Relaxed surfaces of Ti2SnPb3O12 (P-1)

Miller indices refer to the conventional cell with roughly a = 14.5 Å, b = 5.7 Å, c = 5.2 Å, alpha = 90.0°, beta = 90.0°, gamma = 90.0°. A slab's termination, or an adsorbate's site, needn't be the most stable one. Unless it was free, the lattice is the bulk crystal's, which may come from another functional.

A (110) slab (48 O, 12 Pb, 4 Sn and 8 Ti atoms), relaxed in r2SCAN+rVV10:
72
Lattice="5.2117 0 0 -0.2203 15.5272 0 0 0 27.1464" pbc="T T F"
O 2.495 8.061 7.363
O 1.842 10.982 8.071
Sn 3.276 9.684 8.327
O 4.676 5.827 8.395
Pb 0.989 7.198 8.466
O 5.078 8.99 8.705
O 2.888 3.772 9.263
O 4.219 11.455 9.328
O 5.101 1.414 9.847
Ti 3.777 5.246 9.932
O 2.183 6.372 9.998
Pb 0.89 10.645 9.953
O 2.474 9.113 10.083
Pb 1.301 2.84 10.215
O 0.002 14.048 10.182
Ti 3.788 12.963 10.41
O 0.171 4.51 10.777
O 1.985 12.256 10.808
O 4.811 6.862 10.946
O 2.736 14.554 10.995
Pb 4.176 0.665 11.626
O 2.502 2.005 11.74
Ti 1.209 6.008 11.743
O 0.087 9.802 11.735
Ti 1.098 13.728 11.709
O 2.855 4.925 11.793
Pb 3.659 8.454 11.76
O 4.57 12.549 12.014
O 1.87 7.572 12.519
O 0.508 15.357 12.516
O 5.155 2.413 12.641
O 2.72 10.224 12.812
Pb 3.985 4.061 13.391
O 0.505 5.323 13.354
O 1.77 13.025 13.404
Sn 1.551 1.474 13.527
Sn 3.478 11.922 13.619
O 3.259 0.371 13.743
O 4.525 8.073 13.792
Pb 1.045 9.335 13.756
O 2.31 3.172 14.334
O -0.126 10.983 14.506
O 3.159 5.824 14.627
O 4.301 13.566 14.63
O 0.459 0.847 15.132
O 4.942 3.594 15.411
Pb 1.37 4.942 15.387
Ti 3.82 7.388 15.403
O 2.175 8.471 15.354
O 2.527 11.391 15.407
Ti 3.711 15.196 15.438
Pb 0.854 12.732 15.52
O 0.219 6.534 16.201
O 2.073 14.369 16.151
O 3.044 1.14 16.339
O 4.859 8.886 16.369
Ti 1.241 0.433 16.737
Pb 3.728 10.556 16.932
O 4.807 14.876 16.965
O 2.556 4.283 17.063
O 2.846 7.024 17.148
Pb 4.139 2.752 17.193
Ti 1.253 8.15 17.215
O -0.072 11.982 17.299
O 0.81 1.941 17.819
O 2.142 9.624 17.884
O -0.049 4.406 18.441
Pb 4.04 6.198 18.681
Sn 1.753 3.712 18.819
O 0.353 7.569 18.751
O 3.187 2.414 19.076
O 2.535 5.336 19.784

A (2-10) slab (72 O, 18 Pb, 6 Sn and 12 Ti atoms), relaxed in r2SCAN+rVV10:
108
Lattice="5.2117 0 0 -0.1066 18.4451 0 0 0 28.0022" pbc="T T F"
O 1.676 8.283 6.969
O 4.94 2.641 7.428
O 2.913 11.71 7.588
O 0.245 17.898 7.573
O 0.865 5.285 7.7
Pb 1.686 10.116 7.798
Pb 4.081 0.799 7.983
Ti 0.9 6.978 8.139
O 4.511 7.802 8.352
O 2.196 14.477 8.499
O 2.923 17.159 8.612
O 2.213 1.334 8.714
Pb 1.188 3.385 8.673
O 0.092 10.73 9.077
Ti 3.605 15.507 9.064
O 3.001 4.196 9.325
O 4.675 13.708 9.253
Sn 1.188 17.903 9.409
Sn 3.686 11.976 9.468
O 1.816 7.174 9.732
O 0.22 16.054 9.696
O 2.703 10.006 9.777
O 4.976 0.736 9.933
Ti 1.129 14.34 10.008
Pb 3.71 8.089 10.232
O 1.926 12.563 10.355
O 0.232 3.492 10.612
O 2.781 15.346 10.684
O 4.547 6.148 10.785
Ti 3.754 4.377 10.936
Pb 1.05 10.694 11.131
O 2.082 18.099 11.257
O 0.159 8.802 11.358
O 4.356 11.672 11.467
O 2.828 2.721 11.594
Pb 3.872 0.895 11.732
Pb 1.092 6.809 11.867
O 2.161 5.028 11.964
O 0.467 14.39 11.956
O 2.756 8.167 12.198
O 4.752 17.417 12.191
Ti 1.137 3.3 12.428
Pb 3.913 15.513 12.445
O 0.479 1.581 12.698
O 4.754 4.306 12.832
O 2.084 10.859 12.936
O 2.987 13.536 13.108
Ti 3.753 11.849 13.291
Pb 1.199 17.997 13.379
O -0.034 7.113 13.632
O 2.188 16.073 13.571
O 3.085 0.626 13.793
O 4.642 10.099 13.883
Sn 1.241 14.22 13.929
Sn 3.606 8.328 14.073
O 0.205 12.45 14.119
O 1.869 3.478 14.209
O 2.659 6.476 14.431
O 4.881 15.435 14.37
Pb 3.648 4.551 14.624
Ti 1.094 10.7 14.711
O 1.86 9.013 14.895
O 2.763 11.69 15.067
O 0.093 18.243 15.17
O 4.475 2.523 15.304
Ti 3.817 0.804 15.574
Pb 0.934 7.036 15.557
O 0.094 5.131 15.811
O 2.091 14.382 15.804
O 4.38 8.159 16.047
O 2.686 17.52 16.039
Pb 3.755 15.74 16.135
Pb 1.081 3.209 16.27
O 2.125 1.383 16.408
O 0.491 10.877 16.535
O 4.688 13.747 16.644
O 2.764 4.45 16.745
Pb 3.797 11.855 16.871
Ti 1.093 18.172 17.066
O 0.299 16.401 17.217
O 2.066 7.203 17.319
O 4.722 0.612 17.39
O 2.921 9.986 17.647
Pb 1.137 14.46 17.77
Ti 3.718 8.209 17.994
O 5.189 3.368 18.07
O 2.144 12.543 18.226
O 4.627 6.495 18.307
O 3.031 15.375 18.27
Sn 1.161 10.572 18.535
Sn 3.659 4.646 18.593
O 0.172 8.841 18.75
O 1.846 18.353 18.677
Ti 1.241 7.041 18.938
O 4.755 11.819 18.925
Pb 3.766 0.719 19.329
O 2.741 2.769 19.288
O 1.924 5.39 19.39
O 2.651 8.072 19.503
O 0.336 14.746 19.651
Ti 3.947 15.571 19.863
Pb 0.873 3.305 20.019
Pb 3.161 12.433 20.204
O 3.982 17.264 20.302
O 4.602 4.651 20.429
O 1.934 10.839 20.414
O 0.014 1.463 20.574
O 3.171 14.266 21.033

A (-311) slab (96 O, 24 Pb, 8 Sn and 16 Ti atoms), relaxed in r2SCAN+rVV10:
144
Lattice="7.7867 0 0 -2.8792 18.5586 0 0 0 26.8097" pbc="T T F"
O 2.231 10.949 7.277
O -1.2 14.058 7.626
O 3.628 5.543 7.718
O 5.926 1.738 7.91
O 3.401 14.821 8.036
O -0.472 11.266 8.062
O 4.172 17.814 8.085
O 3.179 2.39 8.163
O -1.207 8.382 8.209
O 0.507 5.448 8.403
O 4.197 9.225 8.545
Pb 0.378 13.216 8.618
Pb 2.294 4.204 8.694
Ti 6.055 10.257 8.653
O 4.656 11.623 8.686
O 1.335 18.15 8.708
Ti 7.386 0.888 8.777
O 0.362 2.834 8.773
Pb 4.331 7.204 8.821
Ti 2.817 10.726 8.778
O 0.935 15.52 8.785
Sn 2.76 16.552 8.77
Ti 4.503 1.508 9.014
Pb 0.53 7.533 9.049
Pb 4.939 13.747 8.962
Pb -0.533 16.967 9.2
Sn 6.792 4.182 9.296
O 5.956 6.022 9.515
O 2.024 12.444 9.549
O 1.339 0.257 9.649
O 1.459 9.421 9.608
O -2.237 15.824 9.739
O 5.067 3.339 9.918
O 2.517 6.745 9.997
O 6.243 0.878 10.187
O -1.014 13.233 10.319
O -1.309 10.134 10.463
O 2.353 4.016 10.802
O 3.009 16.557 10.769
O 3.606 1.562 10.97
O 3.995 13.826 10.991
O 0.051 7.561 11.098
O 3.331 10.978 11.103
O -0.388 4.545 11.192
O 4.679 7.867 11.306
O -0.039 17.173 11.271
Ti 2.625 12.679 11.544
Ti 4.123 3.298 11.623
Pb 0.61 9.681 11.611
Sn 2.056 0.457 11.716
Pb 6.238 6.376 11.717
O 1.229 14.103 11.701
Pb 4.846 15.804 11.777
O 0.667 2.002 11.891
O 4.398 5.247 11.897
Sn 2.978 6.749 12.015
Pb 4.99 9.981 11.956
O 0.823 11.732 11.982
Ti -0.539 13.146 12.08
Pb 6.575 0.82 12.246
Ti 1.041 3.828 12.229
O -2.541 17.899 12.235
Pb 1.524 16.099 12.275
O 2.28 8.619 12.466
O 5.844 11.988 12.636
O -1.316 14.835 12.671
O 5.498 2.676 12.785
O 2.069 18.196 12.846
O 1.458 5.726 12.88
O 2.766 3.272 13.045
O -0.942 9.244 13.077
O 3.022 12.626 13.418
O 3.404 15.623 13.392
O 2.461 0.447 13.733
O 6.54 6.419 13.765
O 0.061 3.965 13.93
O 3.808 7.015 14.025
O 4.357 10.053 13.963
O -0.045 13.414 14.138
O 0.582 16.261 14.174
O 7.026 1.072 14.344
Pb 4.902 12.15 14.535
Ti 0.478 5.863 14.581
Pb 2.731 8.871 14.564
O 1.18 10.35 14.575
Ti -0.822 15.103 14.73
Sn 6.328 2.941 14.795
O -2.184 16.518 14.828
O 4.908 4.444 14.912
O 0.852 7.688 14.918
Pb 1.437 18.268 14.853
Pb 1.58 12.445 15.032
Pb 3.068 3.315 15.093
Sn -0.537 9.233 15.094
O 5.198 14.146 15.108
Pb 0.909 0.009 15.199
Ti 5.183 6.392 15.187
Ti 3.801 15.57 15.265
O 4.627 1.824 15.503
O -1.321 11.077 15.539
O 1.907 5.146 15.618
O 1.468 2.13 15.711
O 3.095 17.271 15.707
O 5.7 8.129 15.84
O 2.431 14.423 15.819
O -0.834 5.675 16.008
O 3.417 11.692 16.04
O -0.051 18.115 16.346
O -0.346 15.016 16.491
O 3.062 8.812 16.623
O 6.789 2.946 16.812
O 4.238 6.352 16.892
O 0.876 12.425 17.07
O 0.059 0.269 17.202
O 0.179 9.433 17.161
O 3.349 3.669 17.295
O 4.402 15.806 17.261
Sn 2.513 5.509 17.514
Pb -0.828 11.282 17.61
Pb 0.988 2.158 17.76
Ti 4.802 8.182 17.796
Pb 1.488 14.502 17.847
Pb 4.975 2.487 17.988
O 1.157 6.856 18.037
Ti 1.919 8.802 18.033
Sn 3.666 11.697 18.039
O 5.491 12.729 18.024
Ti 3.609 17.523 18.031
Pb -0.775 5.487 18.116
O 5.091 10.099 18.102
O 1.771 16.626 18.124
Pb -1.739 15.033 18.192
Ti 0.371 17.992 18.157
O 5.108 0.466 18.265
O 1.012 4.243 18.406
O 2.725 1.308 18.601
O 6.126 7.3 18.647
O 2.255 10.435 18.725
O -0.889 16.983 18.748
O 3.025 13.428 18.774
O 3.38 7.953 18.9
O 5.677 4.147 19.092
O -0.161 14.191 19.184
O 4.195 17.3 19.533

A (2-10) slab (72 O, 18 Pb, 6 Sn and 12 Ti atoms), relaxed in r2SCAN+rVV10:
108
Lattice="5.2117 0 0 -0.1066 18.4451 0 0 0 28.1795" pbc="T T F"
O 0.75 0.912 7.164
O 2.686 13.752 7.534
O 4.811 4.097 7.553
O 2.09 10.538 7.642
O 1.346 16.296 7.64
Sn 0.758 2.623 8.029
Pb 3.531 11.916 8.085
Ti 1.402 17.963 8.178
O 3.177 0.178 8.405
O 0.063 6.949 8.653
O 4.539 9.735 8.654
O 0.212 12.461 8.695
Pb 1.164 14.467 8.729
O 2.319 3.149 9.128
O 2.788 6.338 9.241
Ti 3.921 8.092 9.159
Pb 3.935 4.623 9.415
O 4.557 15.236 9.458
Pb 1.118 10.52 9.564
O 4.99 2.441 9.838
O 2.117 8.575 9.803
O 0.573 18.066 9.846
O 2.762 11.846 10.093
Ti 1.179 6.904 10.167
Pb 3.954 0.551 10.268
O 0.539 5.062 10.499
O 2.088 14.532 10.692
O 4.75 7.951 10.793
O 2.967 17.131 10.96
Ti 3.805 15.364 11.059
Pb 1.362 3.156 11.267
O 2.304 1.263 11.445
O 0.076 10.777 11.42
O 3.204 4.213 11.548
O 4.679 13.685 11.723
Sn 3.665 11.935 11.904
Sn 1.248 17.799 11.85
O 1.901 7.001 12.035
O 0.222 16.077 12.038
O 4.979 0.634 12.187
O 2.705 10.083 12.242
Ti 1.173 14.343 12.49
Pb 3.603 8.196 12.557
O 1.917 12.624 12.734
O 2.792 15.274 12.932
O 0.232 3.396 13.027
O 4.475 6.148 13.15
Ti 3.802 4.441 13.344
Pb 1.035 10.677 13.453
O 0.138 8.74 13.626
O 2.161 18.016 13.644
O 2.836 2.709 13.912
O 4.403 11.688 13.862
Pb 3.919 0.879 14.054
Pb 1.072 6.81 14.126
O 2.156 4.98 14.268
O 0.482 14.446 14.318
O 2.724 8.118 14.536
O 4.747 17.394 14.554
Pb 3.85 15.457 14.727
Ti 1.19 3.248 14.835
O 0.516 1.541 15.029
O 4.76 4.293 15.152
O 2.093 10.86 15.247
O 2.967 13.51 15.445
Pb 1.282 17.938 15.622
Ti 3.712 11.791 15.689
O 2.18 16.052 15.937
O 0.013 7.055 15.993
O 3.091 0.688 16.145
O 4.663 10.057 16.141
Sn 3.637 8.335 16.329
Sn 1.22 14.199 16.276
O 0.206 12.449 16.456
O 1.787 3.476 16.631
O 2.688 6.426 16.734
O 4.808 15.357 16.76
Pb 3.629 4.533 16.913
Ti 1.08 10.77 17.121
O 1.918 9.003 17.22
O 0.135 18.183 17.386
O 2.797 11.602 17.487
O 4.452 2.627 17.681
Pb 1.038 7.138 17.911
Ti 3.813 0.785 18.012
O 2.123 14.288 18.087
O 0.001 5.248 18.342
O 4.312 8.068 18.333
O 2.768 17.559 18.377
Pb 3.766 15.614 18.616
O 0.328 10.899 18.721
Pb 1.056 3.066 18.764
O 2.204 1.351 18.939
Ti 0.964 18.043 19.02
O 2.672 4.54 19.052
Pb 3.721 11.667 19.45
O 4.928 0.74 19.527
O 4.673 13.674 19.484
O 0.346 16.399 19.526
O 1.814 7.512 19.774
Ti 3.483 8.171 20.002
Pb 1.354 14.218 20.094
Sn 4.233 5.066 20.15
O 3.539 9.838 20.54
O 2.795 15.596 20.537
O 0.181 3.592 20.627
O 2.199 12.382 20.645
O 4.242 6.777 21.015

A (210) slab (72 O, 18 Pb, 6 Sn and 12 Ti atoms), relaxed in r2SCAN+rVV10:
108
Lattice="5.2117 0 0 -0.2582 18.4485 0 0 0 28.0225" pbc="T T F"
O 0.682 3.128 6.976
O 2.663 8.748 7.496
O 2.013 11.731 7.53
O 4.606 18.178 7.504
O 1.574 6.059 7.698
Pb 0.86 1.329 7.88
Sn 3.428 10.486 8.094
Ti 1.499 4.375 8.157
O 3.042 3.399 8.362
O 0.036 9.899 8.598
O 4.335 12.527 8.596
O -0.09 15.325 8.606
Pb 1.166 7.943 8.65
Ti 3.76 14.215 9.128
O 2.361 0.632 9.188
O 2.646 15.969 9.2
O 4.592 7.066 9.314
Pb 0.994 11.801 9.39
Pb 3.789 17.693 9.412
O 0.549 4.156 9.717
O 1.95 13.735 9.687
O 5.067 1.317 9.879
O 2.64 10.473 9.951
Ti 1.036 15.391 10.111
Pb 3.888 3.156 10.228
O 0.384 17.218 10.5
O 2.117 7.775 10.601
O 3.045 5.12 10.749
O 4.551 14.369 10.781
Ti 3.824 6.915 10.913
Sn 1.421 0.611 11.146
O 0.133 11.613 11.331
O 2.234 2.448 11.389
O 2.94 18.1 11.528
O 4.741 8.57 11.568
Pb 1.313 4.502 11.845
Pb 3.674 10.384 11.802
O 1.825 15.234 11.929
O 0.189 6.256 11.964
O 4.886 3.148 12.143
O 2.71 12.362 12.208
Ti 1.204 7.974 12.408
Sn 3.513 14.19 12.51
O 1.857 9.709 12.713
O 2.814 6.981 12.818
O 0.374 0.407 12.884
O 4.28 16.128 13.063
Ti 3.662 17.898 13.267
Pb 1.053 11.746 13.411
O -0.043 13.604 13.541
O 2.367 4.263 13.674
O 4.484 10.643 13.838
O 2.959 1.12 13.861
Pb 0.951 15.515 13.953
Pb 4.002 2.933 14.069
O 0.469 7.806 14.184
O 1.995 17.328 14.161
O 2.586 14.185 14.348
O 4.996 4.845 14.481
Pb 3.901 6.702 14.611
Ti 1.291 0.551 14.756
O 0.674 2.32 14.96
O 4.579 18.042 15.139
O 2.139 11.467 15.204
O 3.097 8.74 15.31
Sn 1.441 4.258 15.512
Ti 3.749 10.474 15.614
O 2.243 6.086 15.815
O 0.067 15.3 15.88
O 3.129 3.215 16.093
O 4.765 12.192 16.059
Pb 1.28 8.064 16.22
Pb 3.641 13.946 16.177
O 2.014 0.348 16.495
O 0.212 9.879 16.455
O 2.719 16 16.633
O 4.821 6.835 16.692
Sn 3.533 17.837 16.876
Ti 1.129 11.534 17.11
O 0.402 4.08 17.241
O 1.908 13.329 17.274
O 2.836 10.674 17.421
O 4.569 1.231 17.523
Pb 1.066 15.292 17.795
Ti 3.917 3.058 17.911
O 2.313 7.976 18.072
O -0.113 17.131 18.143
O 3.004 4.714 18.336
O 4.405 14.293 18.306
Pb 1.165 0.755 18.61
Pb 3.959 6.648 18.633
O 0.362 11.383 18.708
O 2.307 2.479 18.823
O 2.593 17.816 18.834
Ti 1.193 4.234 18.894
O 5.044 3.124 19.416
O 0.618 5.921 19.427
O 4.917 8.55 19.425
Pb 3.788 10.506 19.372
O 1.912 15.05 19.661
Sn 1.525 7.962 19.929
Ti 3.455 14.074 19.865
Pb 4.094 17.12 20.142
O 3.38 12.389 20.324
O 0.348 0.271 20.518
O 2.94 6.718 20.493
O 2.291 9.701 20.526
O 4.272 15.321 21.047

A (100) slab (24 O, 6 Pb, 2 Sn and 4 Ti atoms), relaxed in r2SCAN+rVV10 with the first 16 atoms held:
36
Lattice="5.2117 0 0 -0.0379 5.751 0 0 0 28.9069" pbc="T T F"
O 4.869 0.507 11.927
O 2.209 5.254 11.994
O 2.293 2.466 12.054
O 4.953 3.408 12.098
Pb 3.951 1.851 13.272
Sn 1.343 3.914 13.265
O 3.089 3.648 14.343
O 0.614 2.208 14.363
O 2.945 0.587 14.594
O 0.335 5.129 14.558
Ti 1.283 0.92 15.582
Ti 3.891 4.831 15.571
O 4.839 0.622 16.594
O 2.228 5.164 16.558
O 2.085 2.103 16.81
O 4.56 3.543 16.79
O 2.02 2.391 7.391
O 4.631 3.349 7.377
Ti 3.494 2.26 8.386
Ti 0.88 3.5 8.399
O 3.045 0.708 9.507
O 0.112 2.26 9.488
O 2.719 3.514 9.469
O 0.402 5.048 9.496
Pb 1.331 1.032 10.728
Pb 3.89 4.72 10.747
Sn 3.843 1.871 17.886
Pb 1.247 3.86 17.877
O 2.902 0.543 19.095
O 0.243 2.315 19.068
O 2.899 3.29 19.159
O 0.241 5.156 19.174
Pb 1.241 0.933 20.392
Pb 3.794 4.823 20.429
O 4.755 0.703 21.528
O 2.102 5.089 21.543

A (010) slab (72 O, 18 Pb, 6 Sn and 12 Ti atoms), relaxed in r2SCAN+rVV10 with the first 50 atoms held:
108
Lattice="5.2117 0 0 -0.1824 14.4218 0 0 0 30.9575" pbc="T T F"
Ti 3.929 0.005 11.683
O 0.504 5.981 11.893
O 1.925 8.452 11.896
O 0.372 1.018 11.981
O 2.084 13.44 12.017
O 2.246 3.582 12.106
O 0.16 10.773 12.097
O 4.869 3.649 13.109
O 2.783 10.839 13.101
O 2.945 0.982 13.19
O 4.657 13.404 13.226
O 3.104 5.97 13.31
O 4.525 8.441 13.313
Ti 1.101 14.417 13.524
Pb 1.311 4.847 13.698
Pb 1.128 9.597 13.696
Sn 3.649 12.111 14.44
Pb 3.951 2.304 14.454
Ti 3.813 7.221 14.534
O 1.903 13.189 14.707
O 0.614 1.214 14.811
O 0.227 6.196 14.916
O 2.162 8.217 14.907
O 0.038 10.944 14.947
O 2.293 3.523 15.069
O 2.698 10.9 15.889
O 4.953 3.479 16.01
O 4.765 8.227 16.042
O 2.829 6.206 16.051
O 4.377 13.209 16.146
O 3.089 1.234 16.251
Ti 1.178 7.202 16.424
Sn 1.343 2.312 16.517
Pb 1.04 12.119 16.504
Pb 3.863 4.826 17.261
Pb 3.68 9.576 17.259
Ti 3.891 0.006 17.434
O 0.466 5.982 17.644
O 1.887 8.453 17.647
O 0.335 1.019 17.732
O 0.122 10.774 17.848
O 2.046 13.441 17.768
O 2.209 3.583 17.857
O 2.907 0.983 18.941
O 4.831 3.65 18.86
O 2.745 10.841 18.852
O 4.619 13.405 18.977
O 3.066 5.971 19.061
O 4.488 8.442 19.064
Ti 1.063 14.418 19.275
O 5.106 3.511 7.243
O 2.687 10.954 7.293
O 2.677 1.039 7.378
O 4.872 13.397 7.532
O 2.915 6.042 7.557
O 4.831 8.377 7.554
Pb 1.248 9.648 8.032
Ti 1.119 14.409 8.04
Pb 1.294 4.807 8.065
Pb 3.959 2.256 8.58
Sn 3.716 12.134 8.639
Ti 3.863 7.231 8.67
O 2.036 13.231 9.057
O 0.539 1.176 9.191
O 0.202 6.172 9.193
O 2.273 8.24 9.179
O 0.063 10.955 9.169
O 2.367 3.483 9.301
O 2.732 10.891 10.114
O 5.001 3.49 10.204
O 2.851 6.193 10.289
O 4.817 8.228 10.28
O 4.44 13.183 10.422
O 3.113 1.228 10.484
Ti 1.221 7.199 10.68
Sn 1.373 2.322 10.79
Pb 1.089 12.098 10.784
Pb 3.91 4.824 11.482
Pb 3.72 9.558 11.492
Pb 1.271 4.865 19.466
Pb 1.082 9.599 19.476
Pb 3.903 2.325 20.174
Sn 3.618 12.101 20.168
Ti 3.77 7.224 20.277
O 0.551 1.24 20.536
O 1.878 13.195 20.473
O 0.175 6.195 20.678
O 2.14 8.23 20.669
O 2.26 3.532 20.844
O -0.01 10.933 20.754
O 2.624 10.94 21.657
O 4.928 3.468 21.788
O 2.718 6.183 21.778
O 4.789 8.251 21.764
O 4.453 13.247 21.766
O 2.955 1.192 21.9
Sn 1.276 2.289 22.318
Ti 1.129 7.192 22.288
Pb 1.033 12.167 22.378
Ti 3.872 0.014 22.917
Pb 3.743 4.775 22.926
Pb 3.697 9.616 22.893
O 0.119 1.026 23.426
O 0.161 6.046 23.403
O 2.076 8.381 23.4
O 2.314 13.383 23.58
O 2.305 3.469 23.664
O -0.114 10.912 23.714

A (31-1) slab (144 O, 36 Pb, 12 Sn and 24 Ti atoms), relaxed in r2SCAN+rVV10 with the first 74 atoms held:
216
Lattice="7.7358 0 0 2.8413 18.6094 0 0 0 32.583" pbc="T T F"
O 2.531 3.247 13.222
O 2.791 0.181 13.355
O 6.354 6.592 13.634
O 2.17 12.594 13.61
O 8.613 10.169 13.801
O 5.881 1.02 14.028
O 5.324 3.879 13.979
O 4.31 16.203 13.977
O 1.838 7.1 14.057
O 4.915 13.29 14.122
Ti 6.708 2.725 14.544
Ti 8.15 12.025 14.532
O 7.332 16.501 14.507
Pb 3.751 18.295 14.543
O 8.079 4.122 14.634
Pb 4.519 5.901 14.648
Pb 2.49 9.084 14.561
Sn 5.885 15.059 14.585
O 4.009 10.658 14.766
O 7.64 13.829 14.814
O 0.73 1.756 14.946
Pb 7.131 18.586 14.932
Ti 2.1 3.152 15.037
Pb 7.899 6.192 15.038
Sn 5.765 9.428 14.996
Ti 3.499 12.461 15.049
Pb 9.16 15.403 15.02
O 4.317 7.986 15.073
O 6.735 11.197 15.459
O 9.811 17.386 15.524
O 3.485 1.999 15.601
O 2.927 4.857 15.552
O 7.34 8.284 15.603
O 3.037 14.317 15.779
O 5.295 17.895 15.947
O 9.479 11.892 15.971
O 6.017 5.696 16.225
O 6.277 2.63 16.358
O 2.104 9.04 16.636
O 5.656 15.043 16.612
O 4.363 12.618 16.804
O 4.954 0.042 16.98
O 1.631 3.469 17.031
O 1.074 6.327 16.982
O 5.324 9.549 17.059
O 8.401 15.739 17.124
O 0.241 0.34 17.51
Pb 4.395 2.134 17.545
Ti 2.458 5.174 17.546
Ti 3.9 14.474 17.534
O 3.829 6.57 17.637
Pb 5.976 11.532 17.563
Sn 9.37 17.507 17.587
Pb 8.004 8.35 17.651
O 7.495 13.107 17.769
O 3.39 16.277 17.817
Pb 7.775 2.425 17.935
O 4.215 4.204 17.949
Ti 5.586 5.601 18.039
Pb 3.649 8.64 18.041
Sn 9.251 11.877 17.998
Pb 4.91 17.852 18.022
O 7.803 10.435 18.076
Ti 6.985 14.91 18.052
O 2.72 1.226 18.527
O 2.484 13.645 18.461
O 6.97 4.447 18.604
O 6.413 7.306 18.555
O 3.09 10.733 18.606
O 6.522 16.766 18.782
O 5.94 1.734 18.949
O 5.229 14.341 18.973
O 1.767 8.145 19.228
O 2.027 5.079 19.361
O 6.382 13.919 7.38
O 7.035 1.549 7.491
O 2.539 2.245 7.816
O 1.705 5.478 7.761
O 2.896 7.936 7.807
O 5.037 11.222 7.885
O 9.659 14.739 8.018
O 8.966 17.468 8.024
O 5.695 8.484 8.076
O 8.135 11.536 8.285
Pb 3.13 4.125 8.489
Pb 4.708 13.241 8.502
O 4.045 17.8 8.48
Pb 5.444 0.821 8.6
O 4.737 5.715 8.567
Ti 1.429 7.061 8.628
Sn 6.577 10.197 8.623
Ti 2.512 16.394 8.587
O 5.07 3.082 8.718
O 8.334 8.939 8.686
Pb 7.955 13.741 8.743
Pb 0.933 1.318 8.808
O 4.399 15.432 8.832
Ti 4.352 7.657 8.884
Pb 2.123 10.418 9.023
Sn 6.395 4.557 9.127
Ti 5.569 16.841 9.272
O 7.434 6.292 9.396
O 2.887 12.417 9.403
O 6.55 18.594 9.414
O 8.042 3.426 9.517
O 7.072 15.756 9.569
O 3.791 9.439 9.812
O 6.184 12.926 9.99
O 2.534 6.922 10.061
O 6.85 0.813 10.258
O 9.916 16.385 10.414
O 2.862 4.083 10.599
O 6.422 10.152 10.647
O 5.116 7.735 10.795
O 8.625 13.77 10.847
O 1.853 1.412 10.87
O 5.19 17.179 11.034
O 6.009 4.647 11.102
O 9.145 10.853 11.083
Ti 3.237 0.357 11.533
Pb 6.741 6.678 11.535
Ti 4.654 9.557 11.537
Sn 2.4 12.599 11.54
O 3.852 14.038 11.456
Pb 7.997 15.812 11.494
O 4.593 1.689 11.61
Pb 1.018 3.421 11.58
O 8.279 8.224 11.755
O 4.137 11.378 11.814
O 7.803 17.912 11.879
Ti 6.367 0.676 12.011
Sn 2.262 6.971 12.041
Pb 5.68 12.936 12.007
Pb 3.595 16.08 11.99
Pb 4.351 3.747 12.082
O 8.538 5.517 12.051
Ti 7.739 10.026 12.061
O 7.197 2.391 12.547
O 3.241 8.743 12.483
O 6.317 14.939 12.512
O 3.833 5.826 12.62
O 2.837 18.124 12.618
O 7.309 11.879 12.782
O 9.502 15.392 12.944
O 6.003 9.442 12.981
O 5.634 11.543 19.639
O 9.132 17.494 19.602
O 7.827 15.057 19.801
O 0.725 2.5 19.964
O 5.097 5.935 20.036
O 4.563 8.812 19.965
O 8.818 11.996 20.071
O 4.158 18.193 20.1
Sn 2.296 1.355 20.542
O 3.756 2.809 20.532
Pb 7.943 4.579 20.501
Ti 7.396 16.91 20.522
Ti 5.927 7.65 20.572
Pb 3.804 10.855 20.593
Pb 9.456 13.999 20.576
O 7.332 9.024 20.704
O 4.015 0.102 20.828
O 3.263 15.557 20.769
Pb 5.553 1.648 21.048
Pb 3.54 4.905 21.003
O 7.701 6.637 20.973
Ti 1.321 7.969 21.05
Sn 5 14.336 21.043
Ti 2.746 17.378 21.046
Pb 7.139 11.123 21.089
O 3.547 12.897 21.127
O 6.285 3.679 21.481
O 2.21 9.757 21.549
O 5.99 16.083 21.5
O 2.705 6.914 21.713
O 6.511 13.166 21.736
O 7.178 0.591 21.788
O 8.713 16.783 21.936
O 1.696 4.243 21.984
O 5.219 10.551 22.169
O 5.444 7.513 22.325
O 2.024 1.404 22.522
O 8.952 14.01 22.593
O 3.608 17.497 22.771
O 8.064 11.179 23.014
O 4.252 4.9 23.066
O 4.86 2.034 23.187
O 8.586 8.342 23.169
O 4.512 14.519 23.18
Ti 1.831 10.094 23.311
Sn 5.899 3.769 23.456
Pb 5.277 16.518 23.56
Ti 0.206 0.669 23.699
Pb 3.625 7.008 23.775
O 3 11.504 23.751
Pb 7.18 13.195 23.84
O 7.224 5.244 23.865
O 6.801 17.997 23.897
Ti 3.13 1.265 23.955
O 7.557 2.611 24.016
Pb 6.85 7.505 23.983
Ti 4.888 10.542 23.996
Sn 8.559 16.739 23.96
Pb 1.429 4.201 24.094
O 3.355 9.136 24.103
Pb 2.692 13.694 24.081
O 7 15.399 24.298
O 9.441 18.451 24.507
O 6.169 9.468 24.559
O 5.476 12.196 24.565
O 10.098 15.714 24.698
O 1.662 0.39 24.776
O 2.853 2.848 24.822
O 2.019 6.081 24.767
O 5.259 6.777 25.092
O 8.753 13.017 25.203
